Relaxed structures from a DFT study of interstitial O near the interface of amorphous HfO2 on amorphous In3GaZn2O8

They can include metastable forms and reference structures, such as a clean host or a free molecule. Learned potentials proposed many of the starting structures, and made any amorphous part.

A periodic cell (Ga10Hf40In30O161Zn20, charge -1, net moment 1 μB), relaxed in r2SCAN:
261
Lattice="11 0 0 0 11 0 0 0 26.6804" pbc="T T T"
O 4.343 5.729 0.309
In 1.725 9.25 0.266
O 5.063 10.995 0.497
Ga 0.838 4.074 0.734
O 3.479 8.254 0.709
In 9.625 1.826 0.94
O 10.501 5.379 0.887
Zn 5.05 1.866 1.065
O 0.418 7.76 1.108
O 6.989 5.296 1.417
Zn 6.903 7.391 1.419
O 7.42 9.643 1.465
O 8.856 7.333 1.566
In 9.623 9.377 1.791
O 0.571 2.603 1.896
O 0.707 10.186 1.908
In 1.857 0.941 2.027
O 1.938 5.037 1.983
In 4.845 9.502 1.955
In 3.66 6.492 2.092
Zn 7.224 0.398 2.273
In 8.877 5.255 2.315
O 3.558 2.152 2.407
Ga 0.736 6.447 2.406
O 9.241 0.394 2.466
O 6.411 2.254 2.481
Zn 5.926 4.106 2.462
O 9.129 3.189 2.734
O 5.382 7.603 2.753
O 3.124 10.399 2.96
Zn 3.013 3.787 3.306
O 2.125 7.325 3.293
O 4.585 5.01 3.461
O 5.779 10.694 3.529
O 10.511 5.881 3.657
Zn 4.257 0.87 3.819
In 1.552 9.227 3.762
Zn 7.748 2.409 3.929
O 10.271 9.061 3.889
In 10.967 3.395 3.971
O 0.696 1.273 4.242
O 7.878 5.607 4.213
In 9.959 0.105 4.517
In 5.745 6.56 4.663
In 9.232 7.356 4.67
O 1.844 3.88 4.821
O 8.005 0.661 4.907
O 7.264 8.059 4.917
In 6.621 9.921 5.307
O 3.518 1.366 5.477
O 7.008 3.066 5.625
O 9.752 3.623 5.639
O 3.841 6.879 5.749
Ga 8.052 4.622 5.821
O 1.857 9.19 5.835
In 1.53 1.283 6.218
In 2.59 5.228 6.234
O 6.285 5.442 6.339
O 4.741 9.697 6.383
O 10.672 0.08 6.54
O 9.892 7.954 6.549
Ga 3.378 8.428 6.615
Ga 4.254 0.425 6.894
In 7.623 1.43 6.891
Zn 5.461 3.549 6.855
Zn 0.286 9.215 6.985
O 7.46 10.361 7.187
O 8.777 5.319 7.421
O 5.578 1.554 7.452
O 3.785 4.169 7.515
O 0.966 5.515 7.46
In 10.501 3.975 7.678
O 2.697 0.368 7.849
Ga 9.118 7.063 7.911
O 0.795 2.288 7.954
O 9.018 2.303 8.091
Zn 6.431 5.98 8.145
O 2.934 8.085 8.427
In 10.269 0.59 8.608
O 7.511 7.539 8.716
O 6.335 4.027 8.806
O 0.49 9.76 8.9
Zn 1.385 6.677 8.966
In 6.946 9.615 9.012
O 10.369 6.98 9.267
Zn 2.086 2.064 9.372
Zn 5.426 1.305 9.468
In 2.613 9.95 9.456
In 4.329 4.43 9.561
O 4.891 10.389 9.557
O 5.304 6.389 9.736
O 9.018 9.954 9.673
In 7.977 3.266 9.809
O 7.277 1.23 9.891
O 3.965 2.428 9.897
O 9.959 4.18 9.85
O 2.651 5.633 10.173
Ga 10.499 8.746 10.273
O 10.221 1.238 10.594
O 2.214 0.527 10.726
In 3.718 7.359 10.652
O 1.258 7.876 10.748
Ga 9.765 5.889 10.772
In 6.949 7.068 11.021
O 7.958 5.271 11.148
O 6.543 9.09 11.057
O 1.602 3.027 11.156
In 8.46 0.242 11.308
O 9.133 7.639 11.32
O 3.437 9.17 11.561
Ga 5.069 10.127 11.571
In 10.58 3.052 11.695
Zn 0.669 0.366 11.803
In 3.507 1.957 11.942
O 8.377 2.947 12.079
O 4.012 4.103 12.087
In 2.009 4.864 12.065
O 10.77 9.662 12.057
O 5.358 0.89 12.165
O 10.832 5.252 12.188
O 5.187 6.856 12.434
In 1.39 8.367 12.787
O 8.123 1.724 12.856
Zn 8.04 4.68 13.036
O 7.942 10.292 13.089
O 10.905 1.525 13.153
Ga 4.905 5.203 13.227
In 9.142 8.614 13.179
O 2.263 6.497 13.44
O 2.658 1.012 13.6
O 5.226 9.884 13.627
O 6.365 4.265 13.763
O 1.242 3.909 13.937
O 7.65 7.339 13.89
Zn 5.875 8.06 13.921
O 10.745 7.554 13.966
Hf 6.443 0.494 14.107
Hf 0.129 5.632 14.433
Zn 3.45 10.388 14.358
O 9.289 4.69 14.462
Zn 9.76 0.874 14.611
Hf 1.24 2.03 14.716
O 2.267 8.815 14.694
O 5.244 1.988 15.046
O 4.309 5.349 15.001
O 0.499 0.013 15.388
O 8.119 0.444 15.36
Hf 3.136 7.006 15.39
Zn 8.318 6.692 15.56
O 4.915 8.021 15.631
O 10.471 2.478 15.67
Hf 5.848 3.934 15.72
O 1.561 5.854 15.976
O 5.895 10.819 16.136
O 2.517 2.451 16.23
O 7.526 2.839 16.334
O 10.068 6.01 16.309
O 3.142 10.782 16.296
Hf 9.294 3.908 16.439
O 6.965 5.475 16.393
Hf 1.38 9.793 16.639
Hf 4.391 1.27 16.807
O 7.68 8.008 16.956
Hf 5.834 8.986 17.151
Hf 7.812 0.944 17.269
O 4.731 3.448 17.332
O 2.552 7.869 17.314
O 10.844 8.346 17.365
O 0.142 4.121 17.634
O 9.504 10.715 17.638
Hf 0.665 6.475 17.716
Hf 2.026 3.355 17.921
O 9.254 2.096 18.248
O 8.628 4.664 18.226
O 5.973 1.304 18.293
Hf 7.073 6.044 18.346
Hf 9.058 8.839 18.293
O 5.342 7.421 18.392
O 4.522 9.92 18.508
O 7.248 10.048 18.493
O 1.312 10.7 18.46
O 3.392 1.926 18.661
O 2.214 5.194 18.761
O 0.919 2.144 19.129
Hf 10.498 0.581 19.218
Hf 3.617 8.166 19.325
Hf 5.262 3.024 19.422
Hf 10.048 3.687 19.44
O 5.992 4.857 19.379
O 10.684 5.886 19.519
O 8.362 7.221 19.455
O 1.48 7.721 19.717
O 10.028 9.504 19.971
Hf 5.931 10.723 20.011
Hf 2.523 0.688 20.054
O 6.846 2.456 20.491
O 4.54 1.053 20.706
O 9.839 1.948 20.708
O 8.723 4.523 20.739
Hf 1.535 5.789 20.655
O 3.637 6.626 20.658
O 2.739 9.709 20.697
O 5.123 9.069 20.902
O 0.661 0.19 20.992
O 0.499 4.002 21.04
O 4.293 3.702 21.12
Hf 9.3 6.371 21.129
Hf 0.718 9.089 21.17
O 7.366 10.686 21.363
O 2.317 1.93 21.695
O 0.107 6.993 21.884
Hf 7.497 3.491 21.99
Hf 0.339 2.147 22.072
O 8.027 7.628 22.072
Hf 4.412 5.502 22.191
O 6.422 5.208 22.38
O 2.278 5.65 22.536
Hf 4.161 2.154 22.631
Hf 3.928 9.134 22.56
Hf 8.217 9.542 22.647
O 1.977 8.573 22.797
O 10.231 9.411 22.776
O 4.197 0.034 23.094
O 8.869 5.386 23.081
O 6.196 2.36 23.239
O 8.902 2.62 23.271
O 4.825 7.37 23.262
O 4.046 4.059 23.602
O 0.616 0.672 23.716
O 0.448 3.249 23.803
Hf 7.265 6.597 23.795
Hf 1.358 6.885 23.821
O 7.286 8.659 24.25
O 8.626 10.929 24.236
O 3.223 1.841 24.541
Hf 9.737 4.204 24.53
Hf 7.528 1.706 24.672
Hf 10.515 10.248 24.68
O 3.76 9.195 24.836
O 6.137 0.186 24.907
O 10.94 5.911 24.89
O 5.766 5.787 24.987
O 2.808 6.308 25.039
Hf 4.128 0.115 25.244
O 0.595 8.505 25.226
Hf 1.185 1.885 25.268
O 8.054 3.511 25.484
O 8.405 6.272 25.486
Hf 3.869 4.304 25.575
Hf 4.494 7.378 25.576
Hf 7.286 9.889 26.068
O 10.848 0.557 26.191
O 10.607 3.112 26.179
O 9.294 9.146 26.202
O 5.3 3.127 26.322
O 2.174 3.513 26.267
Zn 6.761 4.68 26.296
Hf 10.035 7.108 26.342
O 2.388 0.307 26.491
O 6.054 8.278 26.537
O 7.933 0.954 26.623

A periodic cell (Ga10Hf40In30O161Zn20, charge +2, net moment 2 μB), relaxed in HSE06:
261
Lattice="11 0 0 0 11 0 0 0 26.6804" pbc="T T T"
O 4.354 5.793 0.328
In 1.718 9.24 0.253
O 5.049 0.025 0.526
Ga 0.837 4.07 0.748
O 3.476 8.294 0.723
In 9.65 1.813 0.931
O 10.516 5.39 0.914
Zn 5.048 1.873 1.105
O 0.417 7.779 1.12
O 7.039 5.32 1.422
Zn 6.91 7.404 1.418
O 7.432 9.664 1.471
O 8.866 7.354 1.589
In 9.619 9.393 1.775
In 1.917 0.93 1.922
O 0.623 2.583 1.919
O 0.706 10.207 1.896
O 1.95 5.069 1.952
In 4.841 9.525 1.953
In 3.652 6.542 2.095
Zn 7.216 0.419 2.258
In 8.904 5.255 2.333
Zn 5.904 4.13 2.367
Ga 0.732 6.45 2.399
O 9.253 0.405 2.453
O 3.568 2.135 2.466
O 6.452 2.289 2.47
O 9.195 3.2 2.754
O 5.374 7.636 2.759
O 3.11 10.408 2.952
Zn 3.019 3.826 3.234
O 2.111 7.344 3.295
O 4.605 5.04 3.425
O 5.748 10.716 3.538
O 10.499 5.947 3.653
In 1.521 9.242 3.68
Zn 4.184 0.843 3.896
Zn 7.761 2.454 3.901
O 10.258 9.088 3.891
In 0.019 3.316 3.98
O 7.913 5.603 4.242
O 0.686 1.247 4.333
In 9.944 0.115 4.48
In 5.753 6.558 4.618
In 9.216 7.373 4.615
O 1.849 3.98 4.732
O 7.998 0.665 4.846
O 7.261 8.066 4.875
In 6.586 9.905 5.259
O 3.525 1.252 5.618
O 7.028 3.081 5.631
O 9.781 3.61 5.622
O 3.814 6.912 5.699
Ga 8.078 4.619 5.835
O 1.817 9.369 5.762
In 2.592 5.248 6.169
In 1.557 0.917 6.25
O 6.317 5.496 6.309
O 4.76 9.666 6.426
O 9.892 7.773 6.54
Ga 3.312 8.479 6.522
O 10.586 10.976 6.529
In 7.646 1.396 6.788
Zn 5.478 3.557 6.847
Zn 0.216 9.116 6.936
Ga 4.329 0.374 7.054
O 7.45 10.343 7.118
O 5.652 1.569 7.494
O 3.814 4.25 7.469
O 8.791 5.122 7.534
O 1 5.397 7.459
In 10.606 3.842 7.584
O 0.814 2.114 7.928
Ga 9.153 6.883 7.918
O 2.759 0.208 7.987
O 8.999 2.227 8.058
Zn 6.171 6.085 8.076
O 2.727 8.071 8.235
In 10.282 0.57 8.577
O 7.526 7.438 8.684
O 6.247 4.131 8.774
Zn 1.458 6.631 8.914
In 6.991 9.497 8.918
O 0.382 9.717 8.86
Zn 2.175 1.843 9.315
O 10.415 6.922 9.277
Zn 5.617 1.431 9.518
In 8.021 3.526 9.532
In 4.234 4.42 9.527
O 5.256 10.505 9.548
In 2.472 9.715 9.551
O 8.946 10.014 9.618
O 5.185 6.439 9.757
O 3.997 2.395 9.882
O 9.997 4.137 9.869
O 2.608 5.614 10.235
Ga 10.471 8.731 10.243
O 7.327 1.743 10.323
O 10.22 1.227 10.587
O 2.19 0.403 10.74
O 1.299 8.028 10.738
Ga 9.809 5.867 10.792
In 6.928 6.994 10.872
O 1.666 2.94 11.142
In 3.696 7.159 11.111
O 6.706 9.021 11.112
In 8.458 0.278 11.204
O 8.008 5.239 11.226
O 9.148 7.621 11.268
O 3.629 9.152 11.361
Ga 5.222 10.094 11.487
In 10.675 3.015 11.604
Zn 0.668 0.362 11.888
In 3.527 1.853 11.906
O 10.695 9.662 12.039
O 4.027 4.012 12.106
In 2.037 4.742 12.119
O 10.863 5.183 12.17
O 5.372 0.817 12.252
O 8.164 2.717 12.549
O 5.342 6.716 12.476
In 1.253 8.309 12.803
O 2.553 6.573 13.138
In 9.055 8.668 13.074
O 8.039 10.542 13.055
O 10.735 1.55 13.154
Zn 7.918 5.287 13.234
Ga 4.88 5.089 13.278
O 2.56 0.953 13.534
O 7.817 2.243 13.583
O 5.226 9.765 13.634
O 6.41 4.303 13.83
O 1.222 3.889 13.942
O 7.718 7.293 13.917
O 10.642 7.457 13.851
Zn 5.866 7.952 13.955
Hf 6.324 0.365 14.246
Zn 3.388 10.34 14.319
O 9.25 4.567 14.423
Hf 0.009 5.549 14.409
O 2.235 8.753 14.599
Hf 1.182 1.986 14.71
Zn 9.778 0.679 14.821
O 4.254 5.294 15.015
O 5.219 1.946 15.077
O 8.044 0.345 15.438
Hf 3.127 7.013 15.362
O 0.495 10.928 15.357
O 10.44 2.405 15.685
Zn 8.319 6.753 15.697
O 4.918 7.951 15.657
Hf 5.818 3.918 15.785
O 1.491 5.906 15.832
O 2.455 2.388 16.219
O 5.772 10.749 16.152
O 10.025 5.956 16.265
O 3.095 10.731 16.26
O 7.486 2.806 16.369
O 6.936 5.47 16.42
Hf 9.264 3.855 16.465
Hf 1.371 9.742 16.71
Hf 4.322 1.229 16.835
O 7.658 8.021 17.002
O 2.472 7.863 17.222
Hf 5.796 8.946 17.205
Hf 7.787 0.943 17.347
O 4.653 3.416 17.341
O 10.791 8.306 17.385
O 0.146 4.122 17.593
Hf 0.654 6.435 17.672
O 9.48 10.719 17.684
Hf 2.026 3.337 17.913
O 9.248 2.115 18.238
O 8.637 4.673 18.214
O 5.933 1.279 18.299
Hf 7.063 6.019 18.392
O 5.326 7.4 18.434
Hf 9.044 8.842 18.356
O 4.491 9.901 18.526
O 7.211 10.047 18.506
O 1.291 10.694 18.472
O 3.362 1.891 18.666
O 2.188 5.202 18.707
O 0.906 2.158 19.127
Hf 10.493 0.596 19.245
Hf 10.064 3.706 19.447
O 5.983 4.803 19.362
Hf 3.649 8.165 19.444
Hf 5.235 2.988 19.459
O 10.696 5.898 19.502
O 8.349 7.212 19.482
O 1.533 7.737 19.739
O 10.029 9.51 19.998
Hf 5.894 10.707 20.037
Hf 2.503 0.697 20.101
O 6.832 2.425 20.497
Hf 1.546 5.798 20.649
O 4.518 1.05 20.719
O 9.836 1.971 20.702
O 8.711 4.526 20.724
O 3.644 6.561 20.669
O 2.721 9.735 20.752
O 5.067 9.033 20.906
O 0.642 0.206 21.003
O 0.494 4.016 21.034
Hf 9.311 6.362 21.146
O 4.31 3.691 21.162
Hf 0.716 9.09 21.198
O 7.325 10.633 21.374
O 2.307 1.941 21.722
O 0.125 6.996 21.87
Hf 7.492 3.484 21.985
Hf 0.324 2.163 22.088
O 8.045 7.616 22.091
Hf 4.408 5.493 22.25
O 6.426 5.207 22.395
O 2.269 5.641 22.542
Hf 3.905 9.148 22.618
Hf 4.161 2.157 22.667
Hf 8.219 9.528 22.664
O 1.971 8.57 22.825
O 10.235 9.405 22.79
O 4.218 0.044 23.12
O 8.885 5.38 23.073
O 6.206 2.36 23.251
O 8.905 2.628 23.266
O 4.804 7.381 23.275
O 0.606 0.686 23.715
O 4.05 4.05 23.65
O 0.436 3.259 23.82
Hf 7.284 6.586 23.801
Hf 1.363 6.871 23.831
O 8.632 10.915 24.241
O 7.301 8.644 24.265
Hf 9.725 4.222 24.549
O 3.221 1.827 24.567
Hf 7.551 1.7 24.665
Hf 10.526 10.253 24.682
O 3.753 9.21 24.848
O 6.149 0.196 24.938
O 10.949 5.915 24.911
O 5.772 5.814 24.998
O 2.822 6.314 25.051
O 0.598 8.509 25.237
Hf 4.141 0.123 25.266
Hf 1.183 1.906 25.256
O 8.048 3.502 25.48
O 8.433 6.236 25.485
Hf 3.854 4.352 25.617
Hf 4.508 7.401 25.588
Hf 7.311 9.895 26.071
O 10.866 0.57 26.187
O 10.606 3.123 26.207
O 9.312 9.149 26.215
O 2.174 3.51 26.284
Zn 6.781 4.697 26.294
O 5.266 3.219 26.445
Hf 10.042 7.109 26.361
O 2.391 0.295 26.51
O 7.963 0.957 26.621
O 6.052 8.314 26.555

A periodic cell (Ga10Hf40In30O161Zn20, charge +1, net moment 1 μB), relaxed in HSE06:
261
Lattice="11 0 0 0 11 0 0 0 26.6804" pbc="T T T"
O 4.35 5.789 0.327
In 1.716 9.239 0.256
O 5.042 0.031 0.53
Ga 0.835 4.072 0.75
O 3.475 8.292 0.72
In 9.645 1.817 0.941
O 10.511 5.39 0.915
Zn 5.048 1.882 1.107
O 0.415 7.779 1.117
O 7.035 5.321 1.424
Zn 6.906 7.404 1.417
O 7.425 9.667 1.469
O 8.861 7.358 1.581
In 9.609 9.399 1.781
In 1.91 0.932 1.913
O 0.615 2.584 1.919
O 0.694 10.21 1.893
O 1.945 5.071 1.954
In 4.839 9.526 1.953
In 3.65 6.539 2.094
Zn 7.206 0.421 2.267
In 8.899 5.263 2.341
Zn 5.912 4.136 2.39
Ga 0.73 6.455 2.399
O 9.236 0.41 2.469
O 3.558 2.141 2.455
O 6.445 2.293 2.483
O 9.181 3.204 2.757
O 5.37 7.636 2.754
O 3.098 10.406 2.937
Zn 3.016 3.825 3.244
O 2.109 7.355 3.283
O 4.6 5.042 3.428
O 5.742 10.717 3.538
O 10.491 5.968 3.65
In 1.508 9.249 3.684
Zn 4.173 0.84 3.882
Zn 7.755 2.453 3.925
O 10.243 9.095 3.889
In 0.008 3.322 3.984
O 7.9 5.617 4.24
O 0.648 1.259 4.341
In 9.918 0.114 4.505
In 5.745 6.575 4.628
In 9.208 7.382 4.629
O 1.838 3.995 4.731
O 7.976 0.669 4.885
O 7.255 8.087 4.864
In 6.58 9.919 5.281
O 3.466 1.262 5.575
O 7.029 3.093 5.646
O 9.787 3.669 5.614
O 3.799 6.916 5.683
Ga 8.072 4.636 5.843
O 1.792 9.343 5.756
In 2.574 5.262 6.178
In 1.513 0.959 6.266
O 6.312 5.522 6.317
O 4.724 9.679 6.372
O 9.875 7.796 6.547
Ga 3.297 8.477 6.514
O 10.57 10.975 6.54
In 7.601 1.399 6.846
Zn 5.465 3.578 6.842
Ga 4.272 0.377 7
Zn 0.216 9.123 6.962
O 7.409 10.345 7.162
O 5.583 1.571 7.44
O 3.799 4.264 7.464
O 8.777 5.15 7.535
O 0.99 5.434 7.47
In 10.598 3.872 7.597
O 0.804 2.14 7.933
Ga 9.128 6.912 7.929
O 2.721 0.219 7.959
O 9.04 2.258 7.993
Zn 6.205 6.088 8.107
O 2.739 8.084 8.234
In 10.245 0.568 8.594
O 6.24 4.13 8.744
O 7.517 7.456 8.708
Zn 1.447 6.664 8.943
O 0.38 9.732 8.872
In 6.963 9.512 8.98
Zn 2.124 1.876 9.347
O 10.391 6.936 9.283
Zn 5.496 1.368 9.473
In 8.01 3.491 9.501
In 4.238 4.436 9.522
In 2.502 9.734 9.546
O 5.121 10.44 9.536
O 8.938 10.015 9.675
O 5.21 6.419 9.8
O 3.958 2.422 9.876
O 9.993 4.126 9.856
O 7.308 1.599 9.972
O 2.61 5.623 10.232
Ga 10.449 8.743 10.253
O 10.211 1.236 10.587
O 2.203 0.413 10.74
O 1.288 8.008 10.711
Ga 9.795 5.852 10.777
In 6.945 6.986 10.969
In 3.715 7.161 11.114
O 6.631 9.013 11.097
In 8.383 0.388 11.221
O 1.626 2.938 11.165
O 7.984 5.162 11.16
O 9.114 7.585 11.292
O 3.567 9.147 11.438
Ga 5.172 10.1 11.517
In 10.62 3.003 11.652
Zn 0.655 0.355 11.844
In 3.542 1.885 11.914
O 10.729 9.64 12.041
O 4.015 4.047 12.112
In 2.013 4.75 12.105
O 5.407 0.856 12.164
O 10.825 5.165 12.177
O 8.271 2.389 12.423
O 5.342 6.757 12.507
In 1.304 8.32 12.784
Zn 7.999 4.632 13.029
O 8.027 10.522 13.021
O 2.57 6.571 13.137
In 9.089 8.689 13.09
O 10.814 1.514 13.172
Ga 4.861 5.137 13.292
O 2.626 0.996 13.564
O 7.804 2.169 13.617
O 5.235 9.854 13.625
O 6.351 4.269 13.813
O 10.696 7.462 13.842
O 1.229 3.914 13.949
O 7.71 7.487 13.98
Zn 5.889 8.048 13.956
Hf 6.425 0.435 14.211
Zn 3.425 10.367 14.332
O 9.235 4.587 14.441
Hf 0.005 5.568 14.417
O 2.254 8.771 14.612
Hf 1.222 2.006 14.71
Zn 9.811 0.73 14.786
O 4.268 5.316 15.044
O 5.221 1.948 15.084
O 8.117 0.304 15.438
Hf 3.142 7.031 15.374
O 0.534 10.963 15.391
Zn 8.289 6.712 15.611
O 10.47 2.436 15.683
O 4.919 7.998 15.654
Hf 5.828 3.898 15.771
O 1.497 5.927 15.835
O 2.484 2.395 16.236
O 5.869 10.792 16.183
O 10.021 5.951 16.269
O 3.141 10.726 16.282
O 7.488 2.777 16.385
O 6.969 5.431 16.412
Hf 9.257 3.844 16.466
Hf 1.399 9.752 16.703
Hf 4.365 1.227 16.844
O 7.662 7.966 17.035
O 2.507 7.861 17.249
Hf 5.825 8.954 17.198
Hf 7.797 0.906 17.331
O 4.686 3.406 17.352
O 10.817 8.301 17.383
O 0.154 4.122 17.607
Hf 0.654 6.423 17.665
O 9.498 10.698 17.691
Hf 2.034 3.329 17.923
O 9.265 2.095 18.239
O 8.646 4.658 18.229
O 5.955 1.272 18.334
Hf 9.061 8.82 18.345
Hf 7.083 6.025 18.37
O 5.333 7.401 18.423
O 4.514 9.901 18.529
O 7.236 10.03 18.519
O 1.31 10.688 18.48
O 3.38 1.897 18.681
O 2.198 5.199 18.711
O 0.917 2.146 19.134
Hf 10.503 0.583 19.243
Hf 10.069 3.691 19.446
O 5.995 4.818 19.359
Hf 3.655 8.159 19.417
Hf 5.257 2.999 19.457
O 10.703 5.894 19.511
O 8.362 7.2 19.492
O 1.536 7.734 19.747
O 10.039 9.493 20.001
Hf 5.908 10.707 20.035
Hf 2.517 0.693 20.099
O 6.843 2.444 20.517
Hf 1.551 5.796 20.644
O 4.531 1.044 20.731
O 9.847 1.958 20.708
O 8.733 4.515 20.741
O 3.65 6.565 20.665
O 2.734 9.729 20.749
O 5.082 9.032 20.909
O 0.655 0.199 21.007
O 0.508 4.008 21.035
Hf 9.318 6.357 21.144
O 4.315 3.692 21.16
Hf 0.726 9.087 21.194
O 7.338 10.64 21.38
O 2.317 1.936 21.724
O 0.128 6.992 21.88
Hf 7.5 3.496 22
Hf 0.337 2.16 22.083
O 8.054 7.615 22.098
Hf 4.41 5.494 22.24
O 6.426 5.215 22.397
O 2.275 5.644 22.541
Hf 3.914 9.148 22.606
Hf 4.169 2.156 22.663
Hf 8.227 9.528 22.663
O 1.978 8.569 22.825
O 10.241 9.408 22.796
O 4.221 0.042 23.124
O 8.876 5.374 23.083
O 6.208 2.365 23.264
O 8.907 2.626 23.28
O 4.809 7.381 23.278
O 4.051 4.052 23.646
O 0.611 0.685 23.72
O 0.438 3.258 23.82
Hf 7.281 6.591 23.803
Hf 1.362 6.873 23.825
O 8.631 10.916 24.246
O 7.301 8.649 24.265
O 3.223 1.829 24.568
Hf 9.728 4.219 24.553
Hf 7.552 1.703 24.672
Hf 10.527 10.256 24.684
O 3.755 9.21 24.849
O 6.149 0.197 24.944
O 10.948 5.917 24.911
O 5.771 5.812 25.001
O 2.821 6.313 25.049
O 0.598 8.511 25.238
Hf 4.141 0.123 25.265
Hf 1.183 1.908 25.257
O 8.051 3.505 25.49
O 8.428 6.246 25.489
Hf 3.855 4.35 25.611
Hf 4.504 7.4 25.585
Hf 7.311 9.895 26.07
O 10.861 0.577 26.19
O 10.607 3.124 26.21
O 9.313 9.154 26.218
O 2.174 3.512 26.286
Zn 6.777 4.697 26.299
O 5.269 3.213 26.433
Hf 10.039 7.112 26.362
O 2.386 0.293 26.506
O 7.962 0.959 26.628
O 6.051 8.314 26.552
